Relaxed structures from a DFT study of interstitial S at the basal ⟨a⟩ edge dislocation in Ru (P63/mmc)

They can include metastable forms and reference structures, such as a clean host or a free molecule. Learned potentials proposed many of the starting structures, and made any amorphous part.

The defect in the dipole's cell (Ru744S), relaxed in PBEsol with the first 498 atoms held:
745
Lattice="41.8698 0 0 0.0729 25.5336 2.3305 0 0 9.3219" pbc="T T T"
Ru 9.901 5.577 0.554
Ru 4.471 1.298 0.74
Ru 15.733 1.311 0.733
Ru 7.262 1.406 0.698
Ru 10.095 1.443 0.69
Ru 12.938 1.419 0.696
Ru 4.173 5.471 0.749
Ru 16.022 5.474 0.738
Ru 7.103 5.578 0.681
Ru 13.245 5.621 0.669
Ru 37.989 0.869 0.803
Ru 21.319 1.009 0.784
Ru 40.768 1.008 0.784
Ru 1.676 1.15 0.764
Ru 18.534 1.159 0.763
Ru 29.698 4.915 0.788
Ru 32.416 4.92 0.789
Ru 26.981 4.971 0.786
Ru 35.134 4.976 0.785
Ru 24.264 5.072 0.781
Ru 37.849 5.077 0.781
Ru 21.541 5.201 0.775
Ru 40.57 5.202 0.775
Ru 1.43 5.335 0.768
Ru 18.815 5.339 0.767
Ru 8.628 3.496 1.405
Ru 11.547 3.532 1.365
Ru 0.19 3.17 1.537
Ru 20.036 3.173 1.536
Ru 2.963 3.311 1.514
Ru 17.249 3.324 1.504
Ru 5.788 3.47 1.456
Ru 14.428 3.473 1.461
Ru 31.063 7.032 1.546
Ru 25.691 7.139 1.548
Ru 28.376 7.061 1.546
Ru 33.751 7.065 1.547
Ru 36.436 7.144 1.549
Ru 38.963 11.541 1.546
Ru 36.548 2.911 1.566
Ru 22.799 3.031 1.552
Ru 39.3 3.033 1.553
Ru 23.013 7.254 1.551
Ru 39.115 7.257 1.551
Ru 20.35 7.39 1.56
Ru 41.782 7.389 1.557
Ru 2.553 7.53 1.575
Ru 17.712 7.539 1.58
Ru 5.15 7.698 1.622
Ru 15.136 7.723 1.636
Ru 20.576 11.691 1.563
Ru 41.578 11.687 1.561
Ru 2.316 11.837 1.58
Ru 17.971 11.848 1.583
Ru 4.92 11.984 1.602
Ru 15.368 11.998 1.605
Ru 7.533 12.089 1.621
Ru 10.146 12.115 1.636
Ru 12.755 12.094 1.623
Ru 41.43 16 1.55
Ru 2.19 16.139 1.56
Ru 18.112 16.15 1.561
Ru 4.835 16.262 1.568
Ru 7.493 16.35 1.574
Ru 15.468 16.273 1.569
Ru 10.153 16.38 1.577
Ru 12.812 16.356 1.575
Ru 7.663 7.888 1.708
Ru 12.62 7.874 1.74
Ru 10.159 7.818 1.769
Ru 11.422 5.6 2.842
Ru 8.68 5.588 2.918
Ru 8.665 1.425 3.028
Ru 11.523 1.447 3.008
Ru 14.332 1.374 3.049
Ru 5.598 5.536 3.048
Ru 39.378 0.937 3.123
Ru 0.287 1.079 3.105
Ru 19.927 1.083 3.104
Ru 3.072 1.224 3.084
Ru 17.135 1.235 3.081
Ru 5.876 1.366 3.051
Ru 28.34 4.937 3.118
Ru 31.057 4.91 3.119
Ru 33.775 4.941 3.117
Ru 25.622 5.018 3.114
Ru 36.492 5.023 3.114
Ru 22.904 5.135 3.109
Ru 39.209 5.138 3.109
Ru 0.062 5.268 3.103
Ru 20.179 5.269 3.102
Ru 2.804 5.402 3.094
Ru 17.424 5.408 3.087
Ru 14.637 5.551 3.055
Ru 33.728 9.185 3.083
Ru 25.753 9.265 3.088
Ru 36.386 9.271 3.089
Ru 23.11 9.389 3.096
Ru 39.031 9.393 3.096
Ru 20.483 9.535 3.108
Ru 41.662 9.532 3.106
Ru 2.405 9.682 3.123
Ru 17.877 9.694 3.126
Ru 38.906 13.695 3.076
Ru 20.646 13.848 3.094
Ru 41.514 13.845 3.095
Ru 2.259 13.991 3.11
Ru 18.035 14.002 3.112
Ru 4.883 14.128 3.126
Ru 15.413 14.139 3.127
Ru 7.516 14.218 3.138
Ru 12.781 14.225 3.141
Ru 10.149 14.255 3.145
Ru 41.309 18.143 3.099
Ru 2.106 18.274 3.105
Ru 18.208 18.285 3.106
Ru 4.784 18.389 3.108
Ru 15.529 18.399 3.109
Ru 7.47 18.469 3.11
Ru 10.157 18.503 3.111
Ru 12.845 18.476 3.11
Ru 41.029 22.362 3.119
Ru 1.918 22.499 3.104
Ru 18.419 22.509 3.104
Ru 4.67 22.621 3.091
Ru 15.664 22.633 3.09
Ru 7.418 22.709 3.08
Ru 10.166 22.745 3.076
Ru 12.916 22.717 3.08
Ru 4.992 9.849 3.151
Ru 15.295 9.866 3.158
Ru 7.577 9.971 3.202
Ru 10.145 9.992 3.228
Ru 12.716 9.982 3.209
Ru 10.095 3.496 3.707
Ru 12.965 3.523 3.729
Ru 4.374 3.387 3.818
Ru 15.847 3.402 3.819
Ru 7.219 3.535 3.766
Ru 6.004 24.78 3.836
Ru 14.339 24.794 3.835
Ru 8.776 24.852 3.818
Ru 11.563 24.857 3.816
Ru 24.178 2.965 3.89
Ru 37.924 2.969 3.89
Ru 21.42 3.101 3.875
Ru 40.679 3.101 3.876
Ru 1.574 3.241 3.858
Ru 18.645 3.248 3.851
Ru 29.719 7.038 3.877
Ru 32.407 7.041 3.877
Ru 27.032 7.095 3.877
Ru 35.094 7.098 3.878
Ru 24.351 7.192 3.88
Ru 37.776 7.198 3.88
Ru 21.679 7.32 3.885
Ru 40.451 7.322 3.884
Ru 1.236 7.458 3.894
Ru 19.028 7.463 3.896
Ru 3.858 7.61 3.922
Ru 16.419 7.627 3.931
Ru 37.652 11.47 3.869
Ru 21.881 11.614 3.884
Ru 40.271 11.614 3.884
Ru 1.012 11.762 3.901
Ru 19.273 11.769 3.903
Ru 3.618 11.914 3.922
Ru 16.671 11.926 3.925
Ru 6.225 12.043 3.942
Ru 14.065 12.057 3.946
Ru 40.121 15.926 3.873
Ru 0.873 16.07 3.886
Ru 19.427 16.079 3.886
Ru 3.511 16.205 3.895
Ru 16.792 16.215 3.895
Ru 6.163 16.311 3.901
Ru 14.141 16.321 3.902
Ru 8.823 16.374 3.906
Ru 11.482 16.376 3.906
Ru 0.649 20.329 3.881
Ru 3.369 20.455 3.876
Ru 16.955 20.466 3.876
Ru 6.086 20.557 3.871
Ru 8.803 20.618 3.868
Ru 11.521 20.618 3.868
Ru 14.239 20.567 3.871
Ru 39.541 24.381 3.892
Ru 0.451 24.524 3.873
Ru 19.899 24.53 3.872
Ru 3.228 24.663 3.855
Ru 17.116 24.674 3.852
Ru 6.408 7.809 3.983
Ru 13.884 7.835 4.021
Ru 8.841 12.116 3.961
Ru 11.449 12.112 3.962
Ru 8.9 7.882 4.086
Ru 11.399 7.853 4.086
Ru 10.269 5.571 5.209
Ru 13.051 5.58 5.301
Ru 21.319 1.009 5.445
Ru 40.768 1.008 5.445
Ru 1.677 1.151 5.426
Ru 18.533 1.158 5.423
Ru 4.471 1.296 5.399
Ru 15.732 1.314 5.398
Ru 7.263 1.408 5.362
Ru 10.099 1.441 5.35
Ru 12.938 1.415 5.354
Ru 29.699 4.918 5.45
Ru 32.417 4.917 5.449
Ru 26.981 4.971 5.446
Ru 35.133 4.976 5.447
Ru 24.264 5.072 5.442
Ru 37.85 5.078 5.442
Ru 21.542 5.2 5.436
Ru 40.57 5.203 5.437
Ru 1.424 5.335 5.429
Ru 18.805 5.34 5.428
Ru 4.2 5.466 5.408
Ru 16.055 5.485 5.403
Ru 6.974 5.611 5.356
Ru 35.058 9.222 5.416
Ru 24.429 9.324 5.422
Ru 37.711 9.328 5.423
Ru 21.794 9.461 5.431
Ru 40.349 9.462 5.431
Ru 1.101 9.605 5.444
Ru 19.177 9.613 5.447
Ru 40.21 13.77 5.416
Ru 0.951 13.918 5.433
Ru 19.341 13.926 5.434
Ru 3.57 14.062 5.449
Ru 0.77 18.21 5.434
Ru 3.444 18.335 5.437
Ru 16.87 18.346 5.438
Ru 6.126 18.435 5.439
Ru 14.188 18.442 5.44
Ru 8.813 18.493 5.441
Ru 11.502 18.498 5.441
Ru 0.54 22.431 5.442
Ru 3.295 22.563 5.428
Ru 17.041 22.574 5.428
Ru 6.044 22.671 5.416
Ru 8.793 22.734 5.408
Ru 11.54 22.739 5.406
Ru 14.29 22.681 5.415
Ru 37.99 0.869 5.463
Ru 3.703 9.761 5.466
Ru 16.585 9.782 5.469
Ru 6.28 9.925 5.505
Ru 14.003 9.938 5.516
Ru 16.725 14.076 5.45
Ru 6.198 14.183 5.463
Ru 8.833 14.246 5.474
Ru 14.098 14.19 5.466
Ru 11.465 14.251 5.474
Ru 8.864 9.995 5.552
Ru 11.425 9.997 5.553
Ru 8.654 3.524 6.037
Ru 5.778 3.46 6.131
Ru 11.563 3.492 6.06
Ru 14.411 3.491 6.104
Ru 10.173 24.868 6.145
Ru 36.549 2.911 6.227
Ru 22.8 3.03 6.213
Ru 39.301 3.033 6.214
Ru 0.189 3.17 6.199
Ru 20.034 3.174 6.195
Ru 2.968 3.313 6.171
Ru 17.253 3.323 6.17
Ru 31.063 7.032 6.207
Ru 25.691 7.139 6.209
Ru 28.375 7.061 6.207
Ru 33.75 7.065 6.208
Ru 36.436 7.144 6.209
Ru 23.013 7.254 6.212
Ru 39.115 7.258 6.212
Ru 20.35 7.39 6.219
Ru 41.782 7.389 6.219
Ru 2.556 7.528 6.234
Ru 17.717 7.541 6.242
Ru 38.963 11.541 6.207
Ru 20.576 11.691 6.224
Ru 41.578 11.687 6.222
Ru 2.316 11.837 6.241
Ru 17.971 11.849 6.244
Ru 41.43 15.999 6.211
Ru 2.19 16.139 6.221
Ru 18.112 16.15 6.222
Ru 4.835 16.262 6.229
Ru 7.493 16.349 6.235
Ru 15.468 16.273 6.23
Ru 10.152 16.38 6.238
Ru 12.812 16.356 6.235
Ru 41.158 20.264 6.215
Ru 2.01 20.394 6.209
Ru 18.316 20.404 6.209
Ru 4.727 20.509 6.204
Ru 15.597 20.52 6.204
Ru 7.445 20.594 6.2
Ru 10.162 20.626 6.198
Ru 12.879 20.6 6.2
Ru 40.931 24.453 6.213
Ru 1.84 24.595 6.194
Ru 18.507 24.604 6.193
Ru 4.617 24.726 6.174
Ru 15.727 24.736 6.174
Ru 7.388 24.823 6.159
Ru 12.949 24.831 6.153
Ru 5.148 7.696 6.282
Ru 15.139 7.734 6.302
Ru 4.92 11.984 6.263
Ru 15.369 11.998 6.266
Ru 7.533 12.088 6.28
Ru 10.145 12.115 6.297
Ru 12.755 12.094 6.286
Ru 10.139 7.82 6.431
Ru 7.669 7.877 6.381
Ru 12.633 7.89 6.387
Ru 8.727 5.606 7.514
Ru 11.46 5.591 7.553
Ru 3.073 1.223 7.745
Ru 17.135 1.237 7.741
Ru 5.872 1.363 7.715
Ru 8.673 1.441 7.674
Ru 11.529 1.432 7.689
Ru 14.325 1.382 7.705
Ru 5.578 5.539 7.727
Ru 14.614 5.551 7.693
Ru 33.728 9.184 7.744
Ru 25.753 9.266 7.749
Ru 38.906 13.695 7.737
Ru 7.418 22.709 7.742
Ru 10.167 22.744 7.737
Ru 12.915 22.716 7.74
Ru 39.378 0.937 7.785
Ru 0.286 1.079 7.766
Ru 19.926 1.083 7.765
Ru 28.34 4.937 7.779
Ru 31.057 4.91 7.78
Ru 33.775 4.941 7.779
Ru 25.622 5.018 7.775
Ru 36.492 5.023 7.775
Ru 22.904 5.135 7.77
Ru 39.209 5.138 7.77
Ru 0.06 5.268 7.764
Ru 20.178 5.269 7.763
Ru 2.807 5.401 7.752
Ru 17.427 5.41 7.752
Ru 36.386 9.271 7.75
Ru 23.109 9.389 7.757
Ru 39.031 9.393 7.757
Ru 20.483 9.535 7.768
Ru 41.662 9.532 7.768
Ru 2.405 9.682 7.783
Ru 17.878 9.694 7.788
Ru 4.992 9.846 7.812
Ru 15.296 9.871 7.82
Ru 20.646 13.849 7.755
Ru 41.515 13.844 7.756
Ru 2.259 13.991 7.771
Ru 18.035 14.002 7.772
Ru 4.883 14.127 7.786
Ru 15.413 14.14 7.789
Ru 7.516 14.219 7.8
Ru 12.781 14.225 7.801
Ru 10.149 14.255 7.806
Ru 41.309 18.143 7.761
Ru 2.105 18.275 7.767
Ru 18.207 18.285 7.767
Ru 4.785 18.389 7.769
Ru 15.53 18.399 7.77
Ru 7.469 18.47 7.771
Ru 10.158 18.503 7.772
Ru 12.845 18.476 7.771
Ru 41.028 22.362 7.781
Ru 1.919 22.499 7.765
Ru 18.419 22.508 7.765
Ru 4.671 22.622 7.751
Ru 15.664 22.633 7.752
Ru 7.572 9.978 7.861
Ru 10.147 9.992 7.889
Ru 12.711 9.979 7.872
Ru 7.233 3.523 8.403
Ru 10.09 3.501 8.373
Ru 12.978 3.547 8.415
Ru 21.419 3.101 8.536
Ru 40.678 3.101 8.538
Ru 1.576 3.241 8.517
Ru 18.647 3.249 8.515
Ru 4.365 3.387 8.488
Ru 15.836 3.402 8.469
Ru 29.719 7.039 8.538
Ru 32.407 7.04 8.538
Ru 27.032 7.094 8.539
Ru 35.094 7.1 8.539
Ru 24.351 7.193 8.541
Ru 37.776 7.197 8.541
Ru 21.679 7.32 8.545
Ru 40.451 7.322 8.545
Ru 37.652 11.469 8.53
Ru 21.881 11.613 8.545
Ru 40.271 11.614 8.545
Ru 40.12 15.926 8.534
Ru 0.873 16.071 8.547
Ru 19.428 16.078 8.547
Ru 0.649 20.33 8.542
Ru 3.37 20.455 8.537
Ru 16.956 20.466 8.537
Ru 6.086 20.557 8.532
Ru 8.803 20.615 8.529
Ru 11.521 20.622 8.529
Ru 14.238 20.566 8.532
Ru 0.45 24.524 8.534
Ru 19.899 24.531 8.533
Ru 3.229 24.663 8.515
Ru 17.116 24.675 8.513
Ru 6.003 24.781 8.498
Ru 8.778 24.85 8.479
Ru 14.338 24.793 8.495
Ru 11.565 24.858 8.479
Ru 24.178 2.964 8.551
Ru 37.923 2.969 8.551
Ru 1.237 7.458 8.554
Ru 19.03 7.463 8.559
Ru 3.858 7.607 8.583
Ru 16.42 7.631 8.595
Ru 1.012 11.762 8.562
Ru 19.273 11.769 8.564
Ru 3.618 11.912 8.583
Ru 16.671 11.928 8.587
Ru 6.224 12.047 8.604
Ru 8.841 12.112 8.62
Ru 11.449 12.118 8.625
Ru 14.064 12.053 8.607
Ru 3.511 16.204 8.556
Ru 16.792 16.216 8.557
Ru 6.163 16.312 8.562
Ru 14.141 16.32 8.564
Ru 8.823 16.373 8.567
Ru 11.483 16.377 8.567
Ru 39.541 24.382 8.554
Ru 6.411 7.811 8.66
Ru 13.888 7.837 8.66
Ru 8.905 7.877 8.739
Ru 11.405 7.865 8.753
Ru 35.058 9.221 10.077
Ru 24.429 9.323 10.083
Ru 37.71 9.328 10.084
Ru 21.794 9.461 10.093
Ru 40.349 9.461 10.092
Ru 1.102 9.605 10.105
Ru 19.177 9.613 10.107
Ru 3.701 9.763 10.126
Ru 16.581 9.779 10.133
Ru 40.21 13.77 10.077
Ru 0.951 13.918 10.094
Ru 19.341 13.926 10.095
Ru 3.57 14.063 10.11
Ru 16.725 14.075 10.112
Ru 6.198 14.181 10.124
Ru 8.833 14.248 10.134
Ru 11.465 14.249 10.136
Ru 14.098 14.192 10.126
Ru 0.77 18.21 10.094
Ru 3.444 18.335 10.098
Ru 16.87 18.346 10.099
Ru 6.126 18.434 10.101
Ru 14.188 18.444 10.101
Ru 8.813 18.495 10.102
Ru 11.502 18.497 10.102
Ru 0.54 22.431 10.102
Ru 3.295 22.563 10.089
Ru 17.041 22.575 10.089
Ru 6.044 22.671 10.077
Ru 8.793 22.735 10.068
Ru 11.541 22.739 10.069
Ru 14.289 22.68 10.076
Ru 6.283 9.923 10.167
Ru 14.004 9.938 10.177
Ru 8.863 10.001 10.21
Ru 11.424 9.991 10.218
Ru 4.617 24.724 10.837
Ru 15.725 24.739 10.833
Ru 7.392 24.823 10.816
Ru 12.953 24.833 10.817
Ru 10.167 24.869 10.807
Ru 41.159 20.264 10.876
Ru 2.01 20.394 10.87
Ru 18.316 20.404 10.87
Ru 4.728 20.509 10.865
Ru 15.597 20.52 10.865
Ru 7.445 20.593 10.861
Ru 10.162 20.626 10.859
Ru 12.88 20.6 10.861
Ru 40.932 24.453 10.874
Ru 1.84 24.595 10.855
Ru 18.506 24.604 10.854
Ru 29.658 0.657 0.818
Ru 32.429 0.668 0.825
Ru 26.871 0.751 0.804
Ru 35.217 0.751 0.806
Ru 24.091 0.874 0.796
Ru 28.436 11.305 1.53
Ru 31.073 11.266 1.528
Ru 33.709 11.309 1.53
Ru 25.805 11.397 1.538
Ru 36.342 11.405 1.537
Ru 23.186 11.539 1.549
Ru 28.502 15.531 1.492
Ru 31.085 15.484 1.478
Ru 33.666 15.524 1.502
Ru 25.921 15.676 1.525
Ru 36.238 15.689 1.528
Ru 38.822 15.849 1.542
Ru 23.341 15.85 1.542
Ru 28.307 2.815 1.57
Ru 31.048 2.78 1.576
Ru 33.796 2.819 1.57
Ru 25.554 2.91 1.56
Ru 20.735 16.002 1.553
Ru 32.5 19.833 2.032
Ru 31.104 17.702 2.935
Ru 28.601 17.626 2.971
Ru 33.57 17.631 2.989
Ru 28.269 0.696 3.148
Ru 33.826 0.7 3.145
Ru 25.481 0.814 3.13
Ru 36.605 0.812 3.135
Ru 22.701 0.944 3.118
Ru 28.408 9.176 3.088
Ru 31.069 9.152 3.087
Ru 28.462 13.425 3.058
Ru 31.078 13.406 3.053
Ru 33.694 13.435 3.063
Ru 25.853 13.547 3.068
Ru 36.303 13.548 3.067
Ru 23.252 13.693 3.082
Ru 26.088 17.845 3.056
Ru 36.082 17.85 3.065
Ru 23.494 18.002 3.087
Ru 38.675 18.002 3.091
Ru 20.862 18.148 3.1
Ru 23.924 22.231 3.129
Ru 38.274 22.226 3.136
Ru 21.162 22.369 3.112
Ru 31.038 0.646 3.156
Ru 29.593 22.024 3.211
Ru 26.708 22.083 3.152
Ru 35.491 22.081 3.152
Ru 32.58 22.006 3.285
Ru 29.795 15.507 3.811
Ru 32.367 15.521 3.812
Ru 27.218 15.613 3.841
Ru 29.679 2.786 3.906
Ru 32.422 2.79 3.904
Ru 26.931 2.855 3.896
Ru 35.171 2.86 3.898
Ru 27.119 11.345 3.863
Ru 29.756 11.275 3.857
Ru 32.39 11.28 3.857
Ru 35.027 11.347 3.864
Ru 24.495 11.467 3.873
Ru 34.953 15.6 3.855
Ru 24.639 15.771 3.866
Ru 37.523 15.772 3.864
Ru 22.043 15.927 3.877
Ru 34.362 19.914 3.942
Ru 27.962 19.958 3.853
Ru 25.096 20.065 3.907
Ru 37.078 20.068 3.898
Ru 22.376 20.202 3.885
Ru 39.813 20.196 3.89
Ru 19.663 20.337 3.881
Ru 28.255 24.132 3.918
Ru 33.969 24.128 3.926
Ru 36.759 24.247 3.902
Ru 25.453 24.252 3.898
Ru 22.666 24.389 3.885
Ru 31.098 24.039 3.969
Ru 30.784 19.928 4.115
Ru 29.874 17.634 5.262
Ru 32.303 17.655 5.28
Ru 27.36 17.757 5.348
Ru 27.078 9.216 5.419
Ru 29.738 9.156 5.418
Ru 32.398 9.158 5.417
Ru 29.773 13.405 5.385
Ru 32.384 13.408 5.384
Ru 27.155 13.478 5.389
Ru 34.996 13.486 5.397
Ru 24.553 13.619 5.404
Ru 37.603 13.619 5.403
Ru 21.95 13.771 5.419
Ru 34.819 17.749 5.378
Ru 24.801 17.929 5.406
Ru 37.369 17.928 5.409
Ru 22.181 18.075 5.423
Ru 39.992 18.07 5.425
Ru 19.533 18.215 5.433
Ru 22.535 22.303 5.448
Ru 19.785 22.441 5.437
Ru 29.654 0.647 5.481
Ru 26.879 0.745 5.474
Ru 32.439 0.654 5.482
Ru 35.216 0.755 5.476
Ru 24.091 0.876 5.458
Ru 28.117 22.046 5.491
Ru 34.085 22.03 5.502
Ru 25.312 22.164 5.468
Ru 36.882 22.163 5.478
Ru 39.661 22.297 5.452
Ru 31.109 21.938 5.624
Ru 28.505 15.542 6.143
Ru 31.079 15.535 6.132
Ru 28.308 2.812 6.229
Ru 31.052 2.778 6.234
Ru 33.794 2.819 6.233
Ru 25.556 2.908 6.222
Ru 28.437 11.303 6.188
Ru 31.073 11.273 6.184
Ru 33.709 11.308 6.189
Ru 25.806 11.4 6.198
Ru 36.341 11.406 6.198
Ru 23.186 11.539 6.209
Ru 33.651 15.57 6.158
Ru 25.934 15.691 6.179
Ru 36.231 15.693 6.189
Ru 23.344 15.849 6.201
Ru 38.82 15.849 6.201
Ru 20.737 16.002 6.213
Ru 29.21 19.888 6.243
Ru 26.479 20.016 6.227
Ru 23.723 20.135 6.22
Ru 38.462 20.132 6.221
Ru 21.012 20.27 6.212
Ru 26.849 24.191 6.24
Ru 35.365 24.192 6.246
Ru 24.057 24.325 6.22
Ru 38.16 24.319 6.226
Ru 21.277 24.462 6.209
Ru 32.979 19.87 6.308
Ru 35.695 20.013 6.259
Ru 29.682 24.039 6.275
Ru 32.55 24.082 6.253
Ru 28.557 17.613 7.647
Ru 31.104 17.654 7.605
Ru 28.407 9.181 7.748
Ru 31.068 9.151 7.746
Ru 28.46 13.432 7.717
Ru 31.078 13.391 7.706
Ru 33.692 13.438 7.718
Ru 25.849 13.54 7.724
Ru 36.303 13.549 7.727
Ru 23.251 13.694 7.742
Ru 33.555 17.664 7.694
Ru 26.069 17.846 7.714
Ru 36.09 17.852 7.717
Ru 23.48 17.997 7.743
Ru 38.68 17.999 7.748
Ru 31.052 0.638 7.809
Ru 28.264 0.692 7.799
Ru 33.821 0.7 7.813
Ru 25.484 0.809 7.795
Ru 36.601 0.808 7.8
Ru 22.702 0.943 7.781
Ru 20.858 18.146 7.76
Ru 32.743 21.995 7.829
Ru 26.675 22.106 7.814
Ru 35.509 22.115 7.829
Ru 23.912 22.24 7.784
Ru 38.291 22.23 7.79
Ru 21.156 22.371 7.774
Ru 29.619 21.944 7.908
S 29.819 19.494 8.383
Ru 27.119 11.34 8.525
Ru 29.754 11.275 8.516
Ru 32.391 11.276 8.518
Ru 35.026 11.346 8.521
Ru 24.494 11.465 8.533
Ru 29.796 15.504 8.458
Ru 32.361 15.511 8.475
Ru 27.205 15.589 8.501
Ru 34.945 15.606 8.5
Ru 24.634 15.768 8.522
Ru 37.524 15.771 8.528
Ru 22.04 15.925 8.54
Ru 34.448 19.905 8.542
Ru 25.032 20.06 8.545
Ru 22.363 20.203 8.546
Ru 19.659 20.337 8.543
Ru 22.666 24.391 8.546
Ru 29.681 2.788 8.563
Ru 32.42 2.789 8.566
Ru 26.933 2.857 8.555
Ru 35.171 2.861 8.558
Ru 27.694 19.937 8.641
Ru 37.116 20.067 8.558
Ru 39.819 20.195 8.551
Ru 31.138 24.035 8.587
Ru 28.265 24.076 8.592
Ru 33.968 24.116 8.6
Ru 25.447 24.253 8.563
Ru 36.772 24.251 8.57
Ru 31.847 19.925 8.954
Ru 29.769 13.389 10.039
Ru 32.387 13.392 10.044
Ru 35.004 13.476 10.049
Ru 29.828 17.546 9.998
Ru 32.349 17.571 10.002
Ru 27.323 17.697 10.036
Ru 34.826 17.727 10.019
Ru 27.078 9.215 10.081
Ru 29.737 9.154 10.079
Ru 32.399 9.156 10.077
Ru 27.152 13.473 10.052
Ru 24.55 13.613 10.065
Ru 37.606 13.618 10.065
Ru 21.949 13.77 10.081
Ru 24.783 17.92 10.063
Ru 37.382 17.923 10.071
Ru 22.176 18.075 10.087
Ru 39.992 18.071 10.089
Ru 19.533 18.215 10.094
Ru 25.314 22.159 10.126
Ru 36.892 22.156 10.132
Ru 22.538 22.301 10.112
Ru 39.656 22.294 10.117
Ru 19.785 22.442 10.098
Ru 28.162 22.003 10.209
Ru 34.006 21.968 10.206
Ru 31.168 22.024 10.256
Ru 26.441 19.984 10.913
Ru 35.716 19.991 10.907
Ru 23.744 20.136 10.882
Ru 38.44 20.133 10.884
Ru 21.011 20.271 10.874
Ru 29.681 24.087 10.916
Ru 32.548 24.064 10.949
Ru 26.862 24.17 10.902
Ru 35.349 24.159 10.902
Ru 24.059 24.318 10.885
Ru 38.156 24.317 10.891
Ru 21.278 24.461 10.87
Ru 29.769 19.924 11.026
